Relaxed structures from a DFT study of an O vacancy near the interface of nitrided SiO2 on the polar faces of 4H-SiC

They can include metastable forms and reference structures, such as a clean host or a free molecule. Learned potentials proposed many of the starting structures, and made any amorphous part.

A periodic cell (C166H6N26O123Si244, charge +2), relaxed in HSE06:
565
Lattice="10.6704 11.089 0 -11.524 11.089 0 -0.4669 -0.38 26.8402" pbc="T T T"
C -3.534 11.764 0.621
C 7.571 11.798 0.553
C -4.745 6.534 0.748
C 3.299 7.296 0.701
C 0.22 7.954 0.715
C 1.632 13.144 0.722
C -9.493 13.157 0.724
C -5.177 17.604 0.747
C 2.86 18.378 0.713
C -0.221 19.015 0.673
C -0.965 2.956 0.81
C -1.394 14 0.786
C 1.214 5.065 0.875
N -2.716 8.786 0.923
N 8.378 8.783 0.897
N -5.686 9.564 0.899
N 5.414 9.565 0.886
N -0.543 10.966 0.923
N 10.549 10.97 0.907
N -6.514 12.464 0.942
N 4.591 12.465 0.947
C 0.786 16.139 0.868
N -1.845 5.833 1.034
N -8.646 10.248 0.958
N 2.46 10.247 0.959
N -4.419 14.686 0.966
N 6.677 14.701 0.985
N -7.326 15.373 0.983
N 3.774 15.376 0.985
N -2.271 16.905 1.01
Si -6.068 7.854 1.309
Si 5.036 7.855 1.303
Si -1.043 9.288 1.335
Si -3.993 9.991 1.317
Si 7.11 10.007 1.27
Si 9.309 12.228 1.32
Si 1.563 19.636 1.347
Si -1.475 20.372 1.299
Si 0.766 3.339 1.444
Si 2.95 5.519 1.437
Si -3.045 7.079 1.438
Si 2.005 8.552 1.359
Si -6.957 10.757 1.39
Si 4.15 10.757 1.386
Si -9.945 11.414 1.374
Si 1.165 11.411 1.379
Si -1.782 12.209 1.355
Si -4.843 12.988 1.379
Si 6.264 12.994 1.371
Si -7.76 13.68 1.383
Si 3.35 13.678 1.391
Si 0.346 14.41 1.425
Si -2.74 15.216 1.432
Si -5.675 15.863 1.439
Si 5.423 15.872 1.437
Si 2.519 16.6 1.441
Si -3.472 18.162 1.414
Si -2.319 4.142 1.46
Si -0.156 6.254 1.495
Si -0.587 17.33 1.478
C -6.104 7.77 3.215
C 4.999 7.771 3.21
C 1.999 8.496 3.247
C -0.968 9.237 3.234
C -3.969 10.021 3.222
C 7.134 10.03 3.194
C -1.836 12.217 3.24
C 9.261 12.224 3.221
C 1.562 19.584 3.238
C -1.394 20.324 3.211
C 0.748 3.336 3.305
C -2.263 4.089 3.318
C 2.885 5.564 3.302
C -0.116 6.288 3.338
C -3.118 7.056 3.303
C -6.956 10.732 3.268
C 4.148 10.732 3.266
C -9.945 11.469 3.259
C 1.158 11.467 3.263
C -4.813 12.944 3.26
C 6.29 12.946 3.256
C -7.81 13.68 3.271
C 3.293 13.681 3.275
C 0.321 14.416 3.291
C -2.688 15.169 3.298
C -5.663 15.915 3.303
C 5.433 15.923 3.304
C 2.454 16.65 3.303
C -0.546 17.372 3.324
C -3.542 18.143 3.284
Si 0.302 1.605 3.896
Si 2.455 3.83 3.924
Si -0.548 4.561 3.939
Si -3.54 5.327 3.938
Si 4.588 6.061 3.913
Si 1.596 6.786 3.924
Si -1.406 7.536 3.926
Si -4.401 8.291 3.886
Si 6.703 8.297 3.869
Si -7.391 9.003 3.877
Si 3.716 9.005 3.879
Si 0.728 9.738 3.89
Si -2.257 10.481 3.871
Si 8.842 10.486 3.851
Si -5.25 11.228 3.898
Si 5.855 11.229 3.891
Si -8.238 11.959 3.905
Si 2.867 11.957 3.905
Si -0.121 12.691 3.899
Si -3.115 13.44 3.902
Si 7.984 13.441 3.903
Si -6.097 14.179 3.909
Si 5.006 14.182 3.908
Si 2.028 14.915 3.92
Si -0.974 15.645 3.925
Si -3.963 16.414 3.924
Si 4.156 17.149 3.916
Si 1.163 17.873 3.917
Si -1.833 18.625 3.91
Si 0.294 20.827 3.881
C 0.299 1.606 5.785
C 2.446 3.834 5.804
C -0.549 4.567 5.813
C -3.542 5.321 5.814
C 4.58 6.061 5.798
C 1.588 6.789 5.809
C -1.411 7.534 5.806
C -4.406 8.277 5.785
C 6.695 8.281 5.775
C -7.39 9 5.78
C 3.712 9.001 5.782
C 0.728 9.733 5.782
C -2.262 10.475 5.767
C 8.837 10.477 5.757
C -5.251 11.224 5.792
C 5.851 11.225 5.789
C -8.237 11.961 5.795
C 2.865 11.96 5.795
C -0.125 12.693 5.785
C -3.113 13.438 5.789
C 7.986 13.437 5.793
C -6.094 14.182 5.794
C 5.007 14.182 5.794
C 2.019 14.92 5.8
C -0.976 15.654 5.803
C -3.967 16.411 5.803
C 4.152 17.147 5.799
C 1.159 17.876 5.802
C -1.837 18.624 5.795
C 0.298 20.823 5.777
Si 0.735 3.333 6.415
Si -2.265 4.08 6.415
Si 2.877 5.561 6.421
Si -0.128 6.301 6.419
Si -3.12 7.044 6.428
Si -6.107 7.778 6.424
Si 4.995 7.781 6.423
Si 2.009 8.51 6.429
Si -0.979 9.254 6.418
Si -3.971 9.994 6.412
Si 7.13 9.996 6.41
Si -6.96 10.725 6.416
Si 4.143 10.726 6.418
Si -9.946 11.456 6.402
Si 1.157 11.456 6.402
Si -1.834 12.196 6.396
Si 9.262 12.195 6.399
Si -4.819 12.947 6.418
Si 6.281 12.946 6.422
Si -7.798 13.688 6.414
Si 3.302 13.687 6.413
Si 0.309 14.421 6.41
Si -2.692 15.171 6.406
Si -5.672 15.911 6.423
Si 5.424 15.909 6.428
Si 2.447 16.648 6.417
Si -0.557 17.39 6.41
Si -3.546 18.136 6.42
Si 1.577 19.598 6.425
Si -1.408 20.344 6.414
C 0.733 3.333 8.296
C -2.273 4.084 8.286
C -5.252 4.817 8.315
C 2.876 5.56 8.299
C -0.135 6.304 8.293
C -3.119 7.038 8.318
C -6.11 7.771 8.313
C 4.99 7.774 8.315
C -9.097 8.507 8.322
C 2.005 8.508 8.325
C -0.98 9.255 8.308
C -3.974 9.989 8.301
C 7.124 9.991 8.306
C -6.963 10.722 8.31
C 4.138 10.724 8.314
C -9.946 11.449 8.281
C 1.157 11.45 8.279
C -1.837 12.19 8.271
C 9.259 12.187 8.278
C -4.821 12.949 8.305
C 6.277 12.948 8.311
C -7.795 13.69 8.291
C 3.305 13.69 8.291
C 0.308 14.423 8.29
C -2.7 15.177 8.277
C -5.679 15.909 8.312
C 2.448 16.647 8.295
C -0.564 17.395 8.286
C -3.547 18.131 8.313
C -1.41 20.345 8.309
Si -1.008 2.832 8.868
Si -3.97 3.588 8.941
Si 1.162 5.092 8.893
Si -1.831 5.799 8.937
Si -4.829 6.54 8.946
Si -2.688 8.766 8.936
Si -5.682 9.489 8.942
Si 5.417 9.491 8.949
Si -11.646 10.978 8.938
Si -0.545 10.98 8.928
Si -3.541 11.713 8.925
Si 7.556 11.714 8.938
Si -6.532 12.451 8.931
Si 4.568 12.452 8.941
Si -9.494 13.162 8.885
Si 1.607 13.164 8.883
Si -1.434 13.924 8.857
Si -4.396 14.679 8.93
Si -7.383 15.413 8.949
Si 3.714 15.412 8.949
Si 0.733 16.183 8.886
Si -2.26 16.893 8.93
Si -5.255 17.633 8.947
Si -3.116 19.857 8.943
Si -7.814 7.275 8.956
Si 3.286 7.276 8.961
Si 0.291 8.017 8.952
Si -8.673 10.23 8.951
Si 2.428 10.232 8.954
Si -0.14 19.107 8.951
C -1.018 2.827 10.717
C -9.486 13.149 10.745
C 1.616 13.153 10.742
C -1.444 13.922 10.704
C 0.733 16.196 10.747
C -3.964 3.592 10.836
C 1.162 5.103 10.756
C -1.828 5.794 10.84
C -4.828 6.537 10.842
C -2.689 8.771 10.826
C -5.69 9.476 10.84
C -11.642 10.983 10.846
C -0.54 10.986 10.829
C -3.541 11.716 10.819
C 7.554 11.718 10.837
C -6.539 12.45 10.823
C 4.561 12.451 10.836
C -4.391 14.683 10.824
C -2.258 16.89 10.832
C -5.255 17.631 10.847
C -3.118 19.863 10.841
C -7.825 7.266 10.863
C 3.274 7.267 10.871
C 0.276 8.011 10.859
C 5.407 9.479 10.851
C -8.682 10.223 10.862
C 2.418 10.225 10.864
C -7.382 15.414 10.861
C 3.715 15.413 10.858
C -0.156 19.102 10.863
Si 0.726 3.329 11.142
Si 0.301 14.42 11.13
Si -1.396 1.138 11.442
Si -2.236 4.056 11.441
Si -3.113 7.04 11.432
Si -3.984 9.992 11.437
Si -6.964 10.72 11.446
Si -1.819 12.228 11.414
Si -4.831 12.955 11.419
Si 6.266 12.958 11.447
Si -2.663 15.152 11.422
Si -3.54 18.132 11.442
Si -5.239 4.815 11.482
Si 2.839 5.538 11.496
Si -0.123 6.272 11.493
Si -6.118 7.744 11.489
Si 4.978 7.749 11.499
Si -9.12 8.491 11.483
Si 1.977 8.495 11.488
Si -0.986 9.274 11.459
Si 7.11 9.996 11.458
Si 4.133 10.723 11.461
Si -9.943 11.477 11.498
Si 1.156 11.481 11.492
Si -7.828 13.682 11.451
Si 3.273 13.686 11.46
Si -5.663 15.907 11.476
Si 2.411 16.625 11.486
Si -0.554 17.362 11.487
Si -1.417 20.361 11.483
C 0.726 3.323 12.866
C 0.302 14.414 12.854
C -1.38 1.163 13.345
C -3.107 7.05 13.297
C -3.995 10.001 13.322
C 7.095 10.005 13.347
C -6.967 10.706 13.335
C -1.804 12.256 13.308
C -4.848 12.964 13.288
C 6.247 12.969 13.322
C -2.625 15.138 13.337
C -3.536 18.139 13.316
C -2.2 4.04 13.361
C -5.202 4.823 13.404
C 2.817 5.5 13.446
C -6.139 7.713 13.415
C 4.955 7.72 13.431
C -9.14 8.482 13.373
C 1.952 8.49 13.379
C -1 9.305 13.364
C 4.124 10.71 13.351
C -7.848 13.692 13.359
C 3.253 13.698 13.372
C -5.623 15.912 13.399
C 2.388 16.585 13.424
C -1.43 20.387 13.405
C -0.131 6.251 13.455
C -9.946 11.496 13.488
C 1.151 11.504 13.477
C -0.562 17.336 13.451
Si 0.349 1.834 13.891
Si -2.7 2.349 13.938
Si 2.201 3.729 13.881
Si -0.378 4.377 13.896
Si -3.44 5.322 13.918
Si -1.431 7.581 13.948
Si -7.42 8.98 13.914
Si 3.666 8.988 13.937
Si -2.299 10.548 13.906
Si -5.274 11.239 13.915
Si -0.078 12.924 13.871
Si -3.122 13.446 13.879
Si 1.775 14.818 13.874
Si -0.804 15.462 13.88
Si -3.86 16.408 13.926
Si -4.406 8.257 13.958
Si 6.687 8.262 13.975
Si 8.787 10.549 13.954
Si 5.811 11.248 13.95
Si -8.202 11.965 13.983
Si 2.891 11.975 13.997
Si -6.114 14.199 13.958
Si 4.982 14.209 14.004
Si -1.86 18.654 13.974
Si -6.559 5.951 14.057
Si 4.547 5.957 14.056
Si 1.564 6.747 14.097
Si -10.396 9.738 14.067
Si 0.688 9.752 14.053
Si 1.139 17.819 14.075
C 0.729 3.29 15.18
C 0.295 14.375 15.166
H -4.391 8.264 15.439
O -3.14 5.438 15.534
H 6.71 8.254 15.457
O -7.614 8.965 15.54
O -2.534 10.736 15.546
O -3.141 13.29 15.518
O -2.728 2.172 15.58
O 3.448 8.98 15.562
O 8.524 10.723 15.59
O -7.895 12.027 15.61
O 3.181 12.055 15.624
O -3.534 16.505 15.551
O 4.572 5.664 15.711
N -1.617 7.779 15.664
N -5.217 11.484 15.669
N 5.842 11.496 15.699
N -6.171 14.155 15.722
O 4.085 16.742 15.701
N -2.023 18.811 15.71
N 0.662 9.468 15.806
N 4.92 14.184 15.779
N 0.288 20.507 15.821
N 1.637 6.858 15.886
N 1.23 17.898 15.862
Si -3.589 11.848 16.12
Si 7.466 11.826 16.199
H 0.714 3.263 16.268
Si -8.965 8.46 16.272
Si 2.074 8.526 16.293
Si -6.477 12.519 16.253
Si 4.589 12.542 16.302
H 0.277 14.343 16.253
Si -2.092 6.302 16.405
Si -2.476 17.33 16.447
O -0.708 5.455 16.677
Si -0.679 8.798 16.7
Si -6.548 15.521 16.691
O -1.087 16.493 16.723
Si -1.044 19.826 16.71
Si 4.542 15.574 16.753
Si 0.607 6.302 17.174
Si 0.243 17.344 17.177
O -5.048 5.229 17.738
O -0.003 7.716 17.726
O -3.525 12.001 17.696
O -5.394 16.095 17.717
O -0.364 18.752 17.745
O -2.831 6.703 17.753
O -8.503 8.499 17.804
O 2.459 8.697 17.832
O 7.452 11.901 17.785
O -7.634 14.994 17.812
O -1.803 20.693 17.85
O -1.435 9.68 17.86
O -6.641 12.578 17.874
O 4.394 12.559 17.922
O 3.465 14.981 17.87
O -3.204 17.62 17.861
Si -4.213 6.382 18.488
Si -4.572 17.169 18.54
O 1.171 5.697 18.597
O -5.019 7.805 18.579
O 0.824 16.759 18.609
O 0.311 0.559 18.732
Si -7.58 13.631 18.695
O -0.01 11.59 18.82
Si 3.556 13.649 18.808
O -9.071 13.079 18.898
O 6.175 7.399 18.994
Si -1.1 10.462 19.228
Si -3.817 11.667 19.211
O 2.099 13.056 19.219
Si -1.496 21.511 19.2
Si -8.545 8.912 19.338
O -4.975 10.518 19.349
Si 7.225 11.422 19.296
Si 2.505 8.88 19.412
O 6.148 10.184 19.351
O -8.953 10.464 19.449
Si -9.825 11.826 19.536
Si -5.459 8.965 19.6
Si 5.626 8.709 19.822
O 2.182 10.427 19.778
O 8.635 10.869 19.809
O -2.46 11.085 19.835
Si 1.293 11.786 19.762
O -3.905 16.211 19.846
O -3.686 5.891 19.937
O 4.029 8.617 19.862
O -7.027 8.867 19.902
O -4.047 13.171 19.872
Si 0.695 6.394 20.017
Si 0.416 17.488 20.024
O -0.945 6.238 20.089
O 1.467 7.838 20.104
O 7 12.787 20.147
O -1.254 17.321 20.144
O 1.155 18.939 20.105
O -6.959 13.777 20.18
O 4.281 13.908 20.221
O -0.763 20.873 20.541
O -0.485 9.694 20.567
Si -3.927 14.561 20.642
Si -2.295 5.565 20.701
O -2.187 3.942 20.833
Si -2.483 16.615 20.859
O -4.713 8.557 21
O -10.195 12.005 21.115
O -2.456 15.002 21.194
Si -3.147 2.713 21.315
O 6.168 8.419 21.303
O 0.674 11.887 21.296
O 1.175 5.682 21.399
O 0.851 16.759 21.404
Si -6.468 13.715 21.709
Si 4.762 13.714 21.743
O -5.121 14.657 21.694
Si -10.894 10.694 21.801
Si 0.144 10.452 21.879
O 6.175 14.492 21.913
O -3.071 17.469 22.052
O -2.487 6.256 22.163
O 7.578 10.452 22.155
O 5.079 12.179 22.168
O -6.003 12.251 22.225
Si -4.552 9.398 22.312
O -3.598 10.72 22.355
O -2.381 1.857 22.459
Si 6.603 9.255 22.597
O -7.59 14.215 22.719
O -0.583 -0.004 22.764
O 1.354 9.858 22.77
O -9.785 9.996 22.755
O 3.627 14.21 22.761
Si 1.297 5.818 23
O -1.062 10.41 22.998
Si 8.547 11.436 22.989
Si 0.918 16.862 23.018
O -5.88 9.775 23.088
O -3.355 8.557 23.22
Si -3.228 6.828 23.429
O 5.332 9.864 23.356
O 1.843 4.416 23.55
O 2.329 6.967 23.457
Si -2.539 10.165 23.454
Si -6.214 11.321 23.538
Si -3.8 17.784 23.476
O 1.889 18.058 23.485
O -4.685 6.206 23.61
O 7.368 8.246 23.56
Si 4.881 11.39 23.566
O 1.515 15.481 23.553
O -5.103 16.845 23.633
O -0.093 6.148 23.749
O -0.515 17.092 23.722
O 3.309 11.37 23.822
O -7.758 11.329 23.906
Si 3.184 3.692 24.034
Si 2.092 10.38 24.132
Si 2.874 14.794 24.051
Si -9.074 10.424 24.15
O 4.599 7.326 24.641
O 8.176 11.142 24.551
O 4.25 4.683 24.728
O 3.916 15.881 24.67
O -2.84 17.579 24.715
Si 5.317 5.888 24.81
Si -5.769 6.06 24.82
O -2.378 6.784 24.76
O -6.56 7.468 24.754
Si -8.166 7.59 24.835
Si 3.012 7.555 24.793
O -5.254 11.738 24.775
O 5.712 12.035 24.811
O -8.623 9.111 24.947
O 2.633 9.101 24.929
O -2.9 10.529 24.951
Si -0.951 6.11 25.118
O -10.038 11.311 25.074
O 1.135 11.268 25.072
O -8.859 13.667 25.075
O 2.342 13.685 25.109
Si -1.391 17.055 25.097
O -0.029 2.288 25.223
O -3.047 13.104 25.205
O -0.354 13.303 25.202
O -2.813 2.395 25.353
O -1.639 15.478 25.44
O -1.226 4.55 25.459
Si 7.182 11.99 25.53
Si -3.847 11.725 25.606
Si 1.425 1.718 25.693
Si 1.106 12.776 25.686
Si -1.371 2.971 25.842
Si -1.737 13.9 25.801
O 2.57 6.74 26.128
O 2.096 17.817 26.146
O -0.734 18.163 26.121
O -4.937 5.988 26.189
O -0.267 7.171 26.154
O -5.401 16.985 26.197
H 0.782 4.692 26.624
H 0.364 15.766 26.618
